Relaxed surfaces of Ta19O20 (Cmmm)

Miller indices refer to the conventional cell with roughly a = 4.2 Å, b = 55.2 Å, c = 4.2 Å. A slab's termination, or an adsorbate's site, needn't be the most stable one. Unless it was free, the lattice is the bulk crystal's, which may come from another functional.

A (010) slab (20 O and 19 Ta atoms), relaxed in r2SCAN with the first 27 atoms held:
39
Lattice="4.176 0 0 0 4.211 0 0 0 40.3253" pbc="T T F"
O 0 0 11.703
Ta 0 2.106 11.743
O 2.088 2.106 11.707
O 2.088 0 13.615
Ta 2.088 2.106 13.801
Ta 0 0 13.874
Ta 0 2.106 15.877
Ta 2.088 0 15.95
O 2.088 2.106 16.137
Ta 0 0 18.008
O 2.088 0 18.044
O 0 2.106 18.048
O 2.088 2.106 20.056
Ta 2.088 0 20.17
Ta 0 2.106 20.178
Ta 0 0 22.109
O 2.088 0 22.2
O 0 2.106 22.301
O 0 0 24.353
Ta 0 2.106 24.547
O 2.088 2.106 24.455
Ta 0 0 26.474
Ta 2.088 2.106 26.485
O 2.088 0 26.589
O 0 0 28.614
Ta 0 2.106 28.614
O 2.088 2.106 28.614
O 0 0 7.514
O 2.088 2.106 7.513
Ta 0 2.106 7.653
Ta 0 0 9.558
Ta 2.088 2.106 9.563
O 2.088 0 9.696
O 2.088 0 30.641
Ta 0 0 30.77
Ta 2.088 2.106 30.765
Ta 0 2.106 32.676
O 0 0 32.811
O 2.088 2.106 32.814

A (001) slab (60 O and 57 Ta atoms), relaxed in r2SCAN with the first 58 atoms held:
117
Lattice="4.211 0 0 2.1055 27.4774 0 0 0 27.428" pbc="T T F"
O 0 0 11.626
O 2.106 2.025 11.626
Ta 4.211 2.129 11.626
O 4.211 4.16 11.626
O 2.106 6.414 11.626
Ta 2.106 8.444 11.626
O 4.211 8.558 11.626
O 2.106 10.57 11.626
O 4.211 12.478 11.626
Ta 2.106 12.664 11.626
Ta 4.211 14.813 11.626
O 2.106 15 11.626
O 4.211 16.907 11.626
O 2.106 18.919 11.626
Ta 4.211 19.033 11.626
O 4.211 21.063 11.626
O 2.106 23.318 11.626
Ta 2.106 25.348 11.626
O 4.211 25.452 11.626
Ta 0 0 13.714
O 2.106 0 13.714
Ta 2.106 2.14 13.714
Ta 4.211 4.068 13.714
O 2.106 4.261 13.714
O 4.211 6.313 13.714
Ta 2.106 6.506 13.714
Ta 4.211 8.436 13.714
Ta 2.106 10.606 13.714
O 4.211 10.567 13.714
Ta 4.211 12.737 13.714
Ta 2.106 14.74 13.714
O 2.106 16.911 13.714
Ta 4.211 16.871 13.714
Ta 2.106 19.041 13.714
Ta 4.211 20.972 13.714
O 2.106 21.164 13.714
O 4.211 23.216 13.714
Ta 2.106 23.41 13.714
Ta 4.211 25.337 13.714
O 0 0 15.802
O 2.106 2.025 15.802
Ta 4.211 2.129 15.802
O 4.211 4.16 15.802
O 2.106 6.414 15.802
Ta 2.106 8.444 15.802
O 4.211 8.558 15.802
O 2.106 10.57 15.802
O 4.211 12.478 15.802
Ta 2.106 12.664 15.802
Ta 4.211 14.813 15.802
O 2.106 15 15.802
O 4.211 16.907 15.802
O 2.106 18.919 15.802
Ta 4.211 19.033 15.802
O 4.211 21.063 15.802
O 2.106 23.318 15.802
Ta 2.106 25.348 15.802
O 4.211 25.452 15.802
O 0 0 7.438
O 2.106 2.061 7.454
O 4.211 4.075 7.524
O 2.106 23.403 7.524
O 4.211 25.416 7.454
Ta 4.211 2.112 7.561
Ta 2.106 25.365 7.561
O 4.211 10.584 9.212
O 2.106 16.894 9.212
O 4.211 6.375 9.392
O 2.106 21.102 9.392
Ta 0 0 9.469
Ta 2.106 2.128 9.482
Ta 4.211 4.063 9.472
Ta 4.211 12.822 9.543
Ta 2.106 14.655 9.543
Ta 2.106 23.414 9.472
Ta 4.211 25.35 9.482
O 2.106 0 9.606
O 2.106 4.304 9.555
Ta 4.211 8.495 9.619
Ta 2.106 10.584 9.599
Ta 4.211 16.894 9.599
Ta 2.106 18.983 9.619
O 4.211 23.174 9.555
Ta 2.106 6.554 9.683
Ta 4.211 20.924 9.683
Ta 4.211 4.015 17.745
Ta 2.106 23.463 17.745
Ta 0 0 17.832
Ta 2.106 2.1 17.813
O 4.211 10.569 17.849
O 2.106 16.909 17.849
Ta 4.211 25.377 17.813
O 4.211 6.264 17.866
Ta 2.106 6.502 17.919
Ta 4.211 8.428 17.937
Ta 2.106 19.049 17.937
Ta 4.211 20.976 17.919
O 2.106 21.213 17.866
O 2.106 4.213 18.025
Ta 2.106 10.632 17.967
Ta 4.211 12.72 17.968
Ta 2.106 14.758 17.968
Ta 4.211 16.845 17.967
O 4.211 23.264 18.025
O 2.106 0 18.162
O 2.106 6.478 19.904
Ta 2.106 8.393 19.853
Ta 2.106 12.53 19.918
Ta 4.211 14.947 19.918
Ta 4.211 19.084 19.853
O 4.211 20.999 19.904
O 4.211 8.504 19.969
O 2.106 10.572 20.045
O 4.211 16.905 20.045
O 2.106 18.973 19.969
O 4.211 12.779 20.204
O 2.106 14.699 20.204

A (110) slab (60 O and 57 Ta atoms), relaxed in r2SCAN with the first 42 atoms held:
117
Lattice="4.176 0 0 0 27.5579 0 0 0 27.3317" pbc="T T F"
O 2.088 6.878 11.484
Ta 0 6.969 11.477
O 0 4.731 11.649
O 2.088 2.502 11.82
Ta 0 2.616 11.811
O 0 0.483 11.974
Ta 0 25.907 12.138
O 2.088 26.021 12.129
O 0 23.792 12.3
Ta 0 21.554 12.471
O 2.088 21.645 12.464
Ta 2.088 19.621 12.619
Ta 0 17.465 12.785
O 2.088 17.501 12.782
Ta 2.088 15.413 12.942
O 2.088 13.085 13.12
Ta 0 13.343 13.101
O 0 11.179 13.266
Ta 0 9.055 13.429
O 2.088 9.176 13.42
O 0 6.938 13.591
Ta 0 4.699 13.763
O 2.088 4.791 13.756
Ta 2.088 2.766 13.911
Ta 0 0.643 14.074
O 2.088 0.643 14.074
Ta 2.088 26.078 14.236
Ta 0 24.146 14.384
O 2.088 24.054 14.391
O 0 21.907 14.556
O 2.088 19.668 14.728
Ta 0 19.79 14.718
O 0 17.666 14.881
Ta 0 15.502 15.047
O 2.088 15.76 15.027
Ta 2.088 13.431 15.205
O 2.088 11.343 15.365
Ta 0 11.379 15.363
Ta 2.088 9.224 15.528
O 2.088 7.2 15.683
Ta 0 7.291 15.676
O 0 5.053 15.847
O 2.088 2.123 7.644
O 0 4.128 7.563
O 0 0.059 7.776
Ta 0 2.144 7.766
O 2.088 25.581 7.929
O 2.088 21.287 7.954
Ta 0 25.553 8.067
O 2.088 17.221 8.219
O 0 23.456 8.166
Ta 0 21.286 8.336
Ta 2.088 19.314 8.483
Ta 0 17.202 8.629
O 2.088 13.004 8.73
Ta 2.088 15.157 8.749
O 0 10.835 9.054
Ta 0 12.913 9.062
O 2.088 8.781 9.224
Ta 0 4.509 9.402
Ta 0 8.725 9.359
O 0 6.671 9.455
O 2.088 4.488 9.552
Ta 2.088 2.442 9.658
Ta 0 0.286 9.811
O 2.088 0.304 9.96
Ta 2.088 25.732 9.971
Ta 0 23.82 10.172
O 0 21.604 10.309
O 2.088 23.716 10.258
Ta 0 19.47 10.431
O 2.088 19.348 10.517
O 0 17.369 10.65
Ta 0 15.184 10.748
O 2.088 15.45 10.805
Ta 2.088 13.109 10.955
Ta 0 11.034 11.093
O 2.088 11.037 11.22
Ta 2.088 8.892 11.268
O 2.088 2.806 16.026
Ta 0 2.94 16.06
O 0 0.789 16.194
O 2.088 26.351 16.338
Ta 0 26.228 16.429
O 2.088 21.968 16.605
O 0 24.095 16.557
Ta 0 21.87 16.688
O 2.088 17.816 16.929
Ta 2.088 19.954 16.878
Ta 0 17.818 17.058
Ta 2.088 15.744 17.191
O 2.088 13.403 17.343
Ta 0 13.671 17.393
O 0 11.479 17.493
O 2.088 9.509 17.613
Ta 0 9.377 17.712
O 0 7.222 17.776
Ta 2.088 3.024 18.042
Ta 0 4.97 17.987
O 2.088 5.052 18.106
Ta 0 0.957 18.221
Ta 2.088 26.413 18.368
Ta 0 24.431 18.526
O 2.088 0.972 18.597
O 0 22.216 18.696
Ta 0 20.135 18.791
O 2.088 20.086 18.927
O 2.088 24.439 18.907
Ta 0 15.931 19.086
O 0 18.024 19.093
Ta 2.088 13.69 19.4
O 2.088 15.848 19.415
Ta 0 11.64 19.514
Ta 2.088 9.523 19.646
Ta 0 7.512 19.735
O 2.088 11.622 19.902
O 2.088 7.545 20.169

A (110) slab (60 O and 57 Ta atoms), relaxed in r2SCAN with the first 42 atoms held:
117
Lattice="4.176 0 0 0 27.5579 0 0 0 27.3316" pbc="T T F"
O 0 6.938 11.484
O 2.088 4.791 11.649
Ta 0 4.699 11.656
Ta 2.088 2.766 11.804
Ta 0 0.643 11.967
O 2.088 0.643 11.967
Ta 2.088 26.078 12.129
Ta 0 24.146 12.277
O 2.088 24.054 12.284
O 0 21.907 12.449
O 2.088 19.668 12.62
Ta 0 19.79 12.611
O 0 17.666 12.774
Ta 0 15.502 12.94
O 2.088 15.76 12.92
Ta 2.088 13.431 13.098
O 2.088 11.343 13.258
Ta 0 11.379 13.256
Ta 2.088 9.224 13.421
O 2.088 7.2 13.576
Ta 0 7.291 13.569
O 0 5.053 13.74
O 2.088 2.823 13.911
Ta 0 2.938 13.902
O 0 0.804 14.066
Ta 0 26.229 14.229
O 2.088 26.343 14.221
O 0 24.114 14.391
Ta 0 21.876 14.563
O 2.088 21.967 14.556
Ta 2.088 19.943 14.711
Ta 0 17.787 14.876
O 2.088 17.823 14.873
Ta 2.088 15.735 15.033
O 2.088 13.406 15.212
Ta 0 13.665 15.192
O 0 11.501 15.358
Ta 0 9.377 15.521
O 2.088 9.498 15.511
O 0 7.26 15.683
O 2.088 5.113 15.847
Ta 0 5.021 15.854
O 2.088 4.38 7.149
O 2.088 0.284 7.456
Ta 0 4.427 7.586
Ta 2.088 2.407 7.693
Ta 0 0.322 7.807
O 2.088 23.747 7.77
Ta 2.088 25.782 7.992
Ta 0 23.798 8.143
O 0 21.582 8.311
O 2.088 19.442 8.407
Ta 0 19.512 8.534
O 2.088 15.188 8.567
O 0 17.38 8.557
O 2.088 10.944 8.697
Ta 2.088 13.057 8.918
Ta 0 15.316 8.877
Ta 0 11.009 9.113
O 2.088 6.893 9.224
Ta 2.088 8.917 9.286
Ta 0 6.987 9.35
O 0 4.735 9.542
Ta 0 2.588 9.615
O 2.088 2.464 9.723
O 0 0.465 9.844
Ta 0 25.889 9.943
O 2.088 26.031 10.01
O 0 23.763 10.139
Ta 0 21.544 10.348
O 2.088 21.655 10.415
Ta 2.088 19.622 10.451
Ta 0 17.484 10.601
O 2.088 17.503 10.727
Ta 2.088 15.418 10.782
Ta 0 13.333 10.893
O 2.088 13.084 10.989
O 0 11.167 11.132
Ta 0 9.042 11.255
O 2.088 9.178 11.303
O 2.088 0.96 16.091
Ta 2.088 3.094 16.07
Ta 0 0.969 16.263
O 2.088 24.382 16.434
Ta 2.088 26.418 16.4
Ta 0 24.499 16.504
O 0 22.28 16.685
O 2.088 20.011 16.832
Ta 0 20.15 16.898
O 0 18.044 16.998
O 2.088 16.117 17.137
Ta 0 15.87 17.234
Ta 2.088 13.792 17.344
O 2.088 11.694 17.395
Ta 0 11.722 17.507
Ta 2.088 9.536 17.674
O 2.088 7.503 17.758
O 0 5.31 17.862
Ta 0 7.515 17.903
Ta 0 3.256 17.979
O 2.088 3.206 18.112
O 0 1.122 18.267
Ta 0 26.563 18.316
O 2.088 26.603 18.444
O 0 24.464 18.536
Ta 0 22.28 18.683
Ta 2.088 20.305 18.846
Ta 0 18.184 19.022
O 2.088 22.335 19.06
Ta 0 13.883 19.245
Ta 2.088 16.16 19.207
O 2.088 18.276 19.429
Ta 0 9.722 19.577
O 0 11.883 19.56
O 2.088 14.041 19.55
O 2.088 9.826 19.686
O 0 7.798 19.812

A (021) slab (60 O and 57 Ta atoms), relaxed in r2SCAN with the first 45 atoms held:
117
Lattice="4.211 0 0 2.1055 27.7929 0 0 0 27.4377" pbc="T T F"
Ta 2.106 17.57 11.412
O 2.106 4.773 11.579
Ta 4.211 19.479 11.702
O 2.106 19.669 11.731
Ta 2.106 6.78 11.884
O 4.211 6.892 11.901
O 4.211 21.698 12.039
Ta 2.106 21.889 12.068
O 2.106 8.881 12.203
Ta 4.211 23.795 12.358
O 4.211 10.767 12.49
Ta 2.106 10.952 12.518
Ta 2.106 25.911 12.679
O 4.211 25.911 12.679
Ta 4.211 13.076 12.841
O 2.106 13.261 12.869
Ta 2.106 0.233 13.001
O 4.211 15.147 13.155
Ta 4.211 2.139 13.29
O 2.106 2.33 13.319
O 2.106 17.136 13.458
Ta 4.211 17.248 13.475
O 4.211 4.359 13.628
Ta 2.106 4.549 13.657
O 4.211 19.255 13.78
Ta 4.211 6.458 13.947
O 2.106 21.484 14.118
Ta 2.106 8.603 14.273
O 4.211 8.564 14.267
Ta 2.106 23.492 14.423
O 4.211 23.595 14.439
Ta 4.211 10.71 14.593
O 2.106 25.597 14.743
Ta 2.106 12.691 14.894
O 4.211 27.599 15.048
Ta 2.106 27.702 15.063
O 2.106 14.836 15.22
Ta 4.211 14.797 15.214
O 4.211 1.916 15.368
Ta 2.106 16.942 15.54
O 2.106 4.145 15.707
Ta 4.211 18.851 15.83
O 2.106 19.042 15.859
Ta 2.106 6.152 16.012
O 4.211 6.265 16.029
O 2.106 5.463 7.532
O 4.211 22.609 7.671
O 4.211 7.475 7.771
Ta 2.106 7.348 7.868
O 2.106 9.522 8.008
Ta 2.106 22.631 8.103
O 4.211 11.722 8.18
O 4.211 26.672 8.238
Ta 4.211 24.546 8.308
Ta 2.106 11.437 8.427
O 2.106 13.621 8.471
Ta 2.106 26.576 8.557
Ta 4.211 13.82 8.794
Ta 2.106 0.858 8.938
O 4.211 15.771 8.969
O 2.106 2.968 9.051
Ta 4.211 2.729 9.313
O 2.106 17.79 9.373
O 4.211 4.954 9.516
Ta 2.106 5.193 9.499
Ta 4.211 17.885 9.497
O 4.211 19.777 9.713
Ta 4.211 7.097 9.77
O 2.106 22.097 9.949
Ta 2.106 9.272 10.074
O 4.211 9.192 10.182
Ta 2.106 24.176 10.223
O 4.211 24.285 10.316
Ta 4.211 11.33 10.385
O 2.106 26.253 10.579
Ta 2.106 13.341 10.69
O 2.106 0.422 10.911
Ta 4.211 0.54 10.887
Ta 4.211 15.396 11.014
O 2.106 15.438 11.142
O 4.211 2.58 11.25
O 4.211 21.075 16.144
Ta 2.106 21.272 16.256
O 2.106 8.24 16.371
Ta 4.211 23.183 16.548
O 4.211 10.099 16.665
Ta 2.106 10.311 16.686
O 4.211 25.306 16.741
Ta 2.106 25.282 16.876
Ta 4.211 12.388 16.969
O 2.106 12.585 17.05
Ta 4.211 27.386 17.185
O 4.211 14.442 17.316
O 2.106 1.753 17.436
Ta 4.211 1.502 17.482
Ta 2.106 3.988 17.648
O 2.106 16.416 17.57
Ta 4.211 16.507 17.67
O 4.211 3.761 17.901
Ta 4.211 5.882 18.003
O 4.211 18.588 17.956
O 2.106 20.981 18.202
Ta 2.106 7.928 18.37
Ta 2.106 22.922 18.451
O 4.211 22.952 18.567
O 4.211 7.864 18.76
Ta 4.211 10.081 18.762
O 2.106 24.985 18.889
Ta 2.106 11.87 19.036
Ta 2.106 27.089 19.08
O 4.211 27.02 19.181
Ta 4.211 14.09 19.32
O 4.211 1.23 19.413
Ta 2.106 16.101 19.568
O 2.106 13.982 19.706
Ta 4.211 18.026 19.8
O 2.106 18.041 20.225

A (001) slab (60 O and 57 Ta atoms), relaxed in r2SCAN with the first 39 atoms held:
117
Lattice="4.211 0 0 2.1055 27.4774 0 0 0 25.34" pbc="T T F"
O 0 0 11.626
O 2.106 2.025 11.626
Ta 4.211 2.129 11.626
O 4.211 4.16 11.626
O 2.106 6.414 11.626
Ta 2.106 8.444 11.626
O 4.211 8.558 11.626
O 2.106 10.57 11.626
O 4.211 12.478 11.626
Ta 2.106 12.664 11.626
Ta 4.211 14.813 11.626
O 2.106 15 11.626
O 4.211 16.907 11.626
O 2.106 18.919 11.626
Ta 4.211 19.033 11.626
O 4.211 21.063 11.626
O 2.106 23.318 11.626
Ta 2.106 25.348 11.626
O 4.211 25.452 11.626
Ta 0 0 13.714
O 2.106 0 13.714
Ta 2.106 2.14 13.714
Ta 4.211 4.068 13.714
O 2.106 4.261 13.714
O 4.211 6.313 13.714
Ta 2.106 6.506 13.714
Ta 4.211 8.436 13.714
Ta 2.106 10.606 13.714
O 4.211 10.567 13.714
Ta 4.211 12.737 13.714
Ta 2.106 14.74 13.714
O 2.106 16.911 13.714
Ta 4.211 16.871 13.714
Ta 2.106 19.041 13.714
Ta 4.211 20.972 13.714
O 2.106 21.164 13.714
O 4.211 23.216 13.714
Ta 2.106 23.41 13.714
Ta 4.211 25.337 13.714
O 4.211 12.779 7.222
O 2.106 14.698 7.222
O 0 0 7.429
O 2.106 10.583 7.386
O 4.211 16.894 7.386
O 2.106 2.041 7.453
Ta 4.211 2.092 7.55
O 2.106 6.509 7.539
O 4.211 8.526 7.459
Ta 2.106 12.533 7.51
Ta 4.211 14.944 7.51
O 2.106 18.951 7.459
O 4.211 20.968 7.539
Ta 2.106 25.385 7.55
O 4.211 25.437 7.453
O 4.211 4.029 7.553
Ta 2.106 8.398 7.567
Ta 4.211 19.079 7.567
O 2.106 23.448 7.553
Ta 0 0 9.477
Ta 2.106 2.124 9.475
Ta 4.211 4.07 9.49
Ta 2.106 6.496 9.519
Ta 4.211 8.435 9.486
Ta 2.106 10.636 9.465
Ta 4.211 12.722 9.457
Ta 2.106 14.755 9.457
Ta 4.211 16.841 9.465
Ta 2.106 19.042 9.486
Ta 4.211 20.982 9.519
Ta 2.106 23.407 9.49
Ta 4.211 25.353 9.475
O 2.106 0 9.607
O 2.106 4.252 9.572
O 4.211 6.314 9.577
O 4.211 10.579 9.582
O 2.106 16.898 9.582
O 2.106 21.163 9.577
O 4.211 23.225 9.572
O 0 0 15.829
O 2.106 2.008 15.819
O 4.211 4.202 15.808
O 2.106 6.393 15.811
O 4.211 8.575 15.813
O 2.106 10.587 15.846
Ta 2.106 12.686 15.85
Ta 4.211 14.791 15.85
O 4.211 16.89 15.846
O 2.106 18.902 15.813
O 4.211 21.084 15.811
O 2.106 23.276 15.808
O 4.211 25.469 15.819
Ta 4.211 2.121 15.878
Ta 2.106 8.483 15.884
O 4.211 12.483 15.865
O 2.106 14.995 15.865
Ta 4.211 18.995 15.884
Ta 2.106 25.356 15.878
Ta 4.211 4.062 17.757
Ta 2.106 6.537 17.758
Ta 4.211 20.941 17.758
Ta 2.106 23.416 17.757
Ta 0 0 17.852
Ta 2.106 2.123 17.86
Ta 4.211 8.486 17.851
Ta 2.106 10.595 17.867
Ta 4.211 12.82 17.944
Ta 2.106 14.657 17.944
Ta 4.211 16.883 17.867
Ta 2.106 18.992 17.851
Ta 4.211 25.354 17.86
O 2.106 0 18.201
O 2.106 4.287 18.156
O 4.211 6.316 18.156
O 2.106 21.161 18.156
O 4.211 23.191 18.156
O 4.211 10.577 18.276
O 2.106 16.901 18.276

A (011) slab (100 O and 95 Ta atoms), relaxed in r2SCAN with the first 78 atoms held:
195
Lattice="4.211 0 0 0 55.1132 0 0 0 25.948" pbc="T T F"
Ta 2.106 14.065 10.964
Ta 2.106 41.694 10.97
O 0 41.88 10.984
Ta 0 16.19 11.126
O 2.106 16.229 11.129
O 2.106 43.783 11.128
Ta 2.106 18.353 11.29
O 0 45.789 11.281
Ta 2.106 45.902 11.289
Ta 0 20.279 11.436
O 2.106 47.926 11.443
O 2.106 20.471 11.451
O 0 22.517 11.606
Ta 2.106 22.71 11.621
O 0 50.175 11.614
Ta 0 24.632 11.767
Ta 0 52.199 11.768
O 2.106 52.303 11.776
O 0 26.766 11.929
Ta 2.106 26.766 11.929
O 0 54.322 11.929
O 2.106 1.228 12.083
Ta 0 1.332 12.09
Ta 0 28.899 12.091
O 0 3.357 12.244
Ta 2.106 30.822 12.237
O 0 31.014 12.252
O 2.106 5.605 12.415
O 2.106 33.061 12.408
Ta 0 33.252 12.422
Ta 2.106 7.629 12.569
O 0 7.742 12.578
Ta 2.106 35.178 12.568
O 2.106 9.749 12.73
Ta 0 37.341 12.733
O 2.106 37.302 12.73
O 0 11.651 12.875
Ta 2.106 11.837 12.889
Ta 2.106 39.466 12.894
Ta 0 41.464 13.046
Ta 0 13.98 13.052
O 2.106 14.166 13.066
O 0 16.068 13.21
O 0 43.628 13.211
Ta 2.106 43.588 13.208
O 2.106 18.074 13.363
Ta 0 18.187 13.371
Ta 0 45.752 13.372
O 0 20.212 13.525
Ta 2.106 47.677 13.518
O 0 47.869 13.533
O 2.106 22.46 13.696
O 2.106 49.915 13.688
Ta 0 50.108 13.703
Ta 2.106 24.484 13.85
Ta 2.106 52.03 13.849
O 0 24.588 13.858
O 2.106 26.607 14.011
Ta 0 54.164 14.011
O 2.106 54.164 14.011
Ta 2.106 1.185 14.173
O 0 28.627 14.165
Ta 2.106 28.73 14.172
Ta 0 3.107 14.319
O 2.106 3.3 14.334
O 2.106 30.755 14.326
O 0 5.346 14.49
Ta 2.106 5.538 14.504
O 0 33.003 14.497
Ta 0 7.463 14.65
Ta 0 35.027 14.651
O 2.106 35.141 14.66
O 0 9.587 14.812
Ta 2.106 9.626 14.815
O 0 37.147 14.812
Ta 0 11.751 14.976
O 2.106 39.049 14.957
Ta 0 39.235 14.971
O 0 50.54 7.533
O 2.106 52.554 7.611
Ta 0 52.493 7.718
O 0 54.599 7.742
O 2.106 1.528 7.92
Ta 0 1.564 8.018
O 2.106 33.729 7.98
O 0 3.5 8.168
O 2.106 37.815 8.189
O 2.106 6.013 8.356
O 0 8.029 8.429
Ta 0 33.765 8.422
Ta 2.106 7.886 8.523
O 2.106 10.089 8.511
O 0 12.294 8.534
Ta 2.106 35.708 8.496
Ta 0 37.732 8.599
O 2.106 14.203 8.712
Ta 2.106 39.953 8.712
O 0 43.965 8.696
Ta 2.106 12.027 8.796
Ta 0 41.761 8.873
Ta 0 14.426 9.015
O 0 16.37 9.031
Ta 2.106 43.923 9.103
O 2.106 18.403 9.239
O 0 48.131 9.212
Ta 0 18.527 9.332
Ta 0 46.005 9.283
O 0 20.397 9.442
Ta 2.106 47.931 9.495
O 2.106 50.173 9.545
Ta 0 50.417 9.48
Ta 2.106 52.344 9.626
O 2.106 22.898 9.687
O 0 24.88 9.75
Ta 2.106 24.826 9.847
Ta 0 54.474 9.782
Ta 2.106 1.473 9.946
O 2.106 26.932 9.883
O 2.106 54.45 9.914
Ta 0 3.422 10.098
O 0 28.98 10.056
O 2.106 3.589 10.2
Ta 2.106 29.005 10.173
Ta 2.106 5.838 10.344
O 2.106 30.963 10.275
O 0 33.342 10.301
O 0 5.648 10.365
Ta 0 7.773 10.445
Ta 0 35.442 10.427
O 2.106 35.541 10.514
Ta 2.106 9.98 10.588
O 0 37.53 10.623
O 0 9.902 10.688
O 2.106 39.406 10.743
Ta 0 12.031 10.753
Ta 0 39.605 10.816
Ta 2.106 13.791 15.185
Ta 2.106 41.339 15.159
O 0 41.534 15.202
O 2.106 15.924 15.253
O 2.106 43.431 15.318
Ta 0 15.835 15.356
O 0 45.445 15.437
Ta 2.106 18.049 15.49
Ta 2.106 45.526 15.506
Ta 0 19.967 15.61
O 2.106 20.21 15.585
Ta 2.106 22.452 15.632
O 2.106 47.612 15.607
O 0 49.772 15.763
O 0 22.249 15.926
Ta 0 24.376 15.859
Ta 2.106 26.456 16.02
Ta 0 51.845 15.988
O 2.106 51.971 15.953
O 0 53.948 16.123
O 2.106 0.83 16.245
Ta 0 28.572 16.19
Ta 0 0.944 16.332
Ta 2.106 30.491 16.255
O 0 26.448 16.367
O 0 3.035 16.454
O 2.106 5.396 16.524
Ta 0 33 16.46
Ta 2.106 7.291 16.593
O 0 30.724 16.647
O 0 7.399 16.705
Ta 2.106 34.912 16.671
O 2.106 32.71 16.789
Ta 0 37.015 16.828
O 2.106 9.443 16.908
Ta 2.106 11.392 16.924
Ta 0 13.795 17.147
Ta 2.106 39.206 17.077
O 0 11.616 17.229
O 2.106 36.957 17.237
Ta 0 41.037 17.242
Ta 2.106 43.266 17.332
O 2.106 13.525 17.408
O 0 15.739 17.432
Ta 0 17.939 17.408
O 2.106 17.809 17.514
Ta 0 45.354 17.475
Ta 2.106 47.29 17.541
O 0 19.835 17.606
Ta 0 49.758 17.715
O 0 43.237 17.753
O 0 47.493 17.949
Ta 2.106 51.655 17.964
O 2.106 49.484 18.084
Ta 0 53.779 18.155
Ta 2.106 0.703 18.27
Ta 0 2.635 18.335
O 2.106 53.692 18.489
O 2.106 2.683 18.762

A (130) slab (60 O and 57 Ta atoms), relaxed in r2SCAN with the first 53 atoms held:
117
Lattice="4.176 0 0 0 28.1941 0 0 0 28.8042" pbc="T T F"
O 2.088 3.389 11.738
Ta 0 3.501 11.712
O 0 12.185 11.876
Ta 0 20.915 12.03
O 2.088 20.797 12.057
O 0 1.415 12.192
O 2.088 10.227 12.326
Ta 0 10.109 12.354
O 0 18.84 12.507
O 2.088 27.636 12.645
Ta 0 27.524 12.671
O 0 8.039 12.829
O 2.088 16.977 12.935
Ta 0 16.724 12.993
O 0 25.457 13.146
Ta 0 5.851 13.332
O 2.088 5.941 13.312
Ta 2.088 14.701 13.458
Ta 0 23.269 13.649
O 2.088 23.358 13.629
Ta 2.088 3.962 13.767
Ta 0 12.695 13.919
O 2.088 12.66 13.928
Ta 2.088 21.38 14.083
Ta 0 1.887 14.244
O 2.088 1.887 14.244
Ta 2.088 10.588 14.404
Ta 0 19.273 14.568
O 2.088 19.308 14.56
Ta 2.088 28.006 14.721
Ta 0 8.699 14.838
O 2.088 8.61 14.859
Ta 2.088 17.267 15.029
O 2.088 26.027 15.176
Ta 0 26.117 15.155
O 0 6.511 15.341
Ta 0 15.243 15.494
O 2.088 14.991 15.552
O 0 23.928 15.658
O 2.088 4.332 15.842
Ta 0 4.444 15.816
O 0 13.128 15.98
Ta 0 21.859 16.134
O 2.088 21.74 16.161
O 0 2.359 16.296
O 2.088 11.171 16.43
Ta 0 11.052 16.458
O 0 19.783 16.611
O 2.088 0.385 16.749
Ta 0 0.273 16.775
O 0 8.983 16.933
O 2.088 17.92 17.039
Ta 0 17.668 17.097
O 0 21.839 7.645
O 2.088 19.852 7.996
Ta 0 19.937 8.085
O 0 17.865 8.392
O 2.088 15.751 8.737
O 2.088 4.896 8.95
Ta 0 15.907 9.01
Ta 0 4.993 9.375
Ta 2.088 13.692 9.392
O 2.088 11.584 9.493
Ta 0 22.383 9.478
O 2.088 22.434 9.567
Ta 2.088 3.024 9.771
O 2.088 0.9 9.854
Ta 0 11.709 9.898
Ta 2.088 20.422 9.958
Ta 0 0.973 10.209
Ta 2.088 9.683 10.382
Ta 0 18.319 10.427
O 2.088 18.354 10.522
O 2.088 7.675 10.615
Ta 0 7.797 10.724
Ta 2.088 27.144 10.691
Ta 2.088 16.301 10.882
O 2.088 25.13 10.894
Ta 0 25.216 11.07
O 0 5.596 11.251
Ta 0 14.278 11.307
O 2.088 14.034 11.429
O 0 23.002 11.605
O 0 26.399 17.21
O 2.088 6.883 17.338
Ta 0 6.844 17.459
Ta 2.088 15.666 17.6
Ta 0 24.199 17.724
Ta 2.088 4.947 17.931
O 2.088 24.296 17.905
O 2.088 13.613 17.965
Ta 0 13.657 18.07
Ta 2.088 22.287 18.098
O 2.088 2.842 18.256
Ta 0 2.876 18.388
Ta 2.088 11.54 18.568
Ta 0 20.238 18.586
Ta 2.088 0.796 18.849
O 2.088 9.542 18.953
O 2.088 20.385 18.99
Ta 0 9.591 19.1
Ta 2.088 18.273 19.061
O 2.088 26.976 19.254
O 0 7.423 19.387
Ta 0 27.022 19.355
Ta 0 16.062 19.461
O 2.088 16.235 19.736
Ta 0 5.398 19.793
O 2.088 5.373 19.928
O 0 14.138 20.075
O 0 3.372 20.38
Ta 0 12.009 20.428
O 2.088 12.129 20.515
Ta 0 1.325 20.715
O 2.088 1.376 20.809
O 0 10.143 20.949
O 0 27.593 21.16
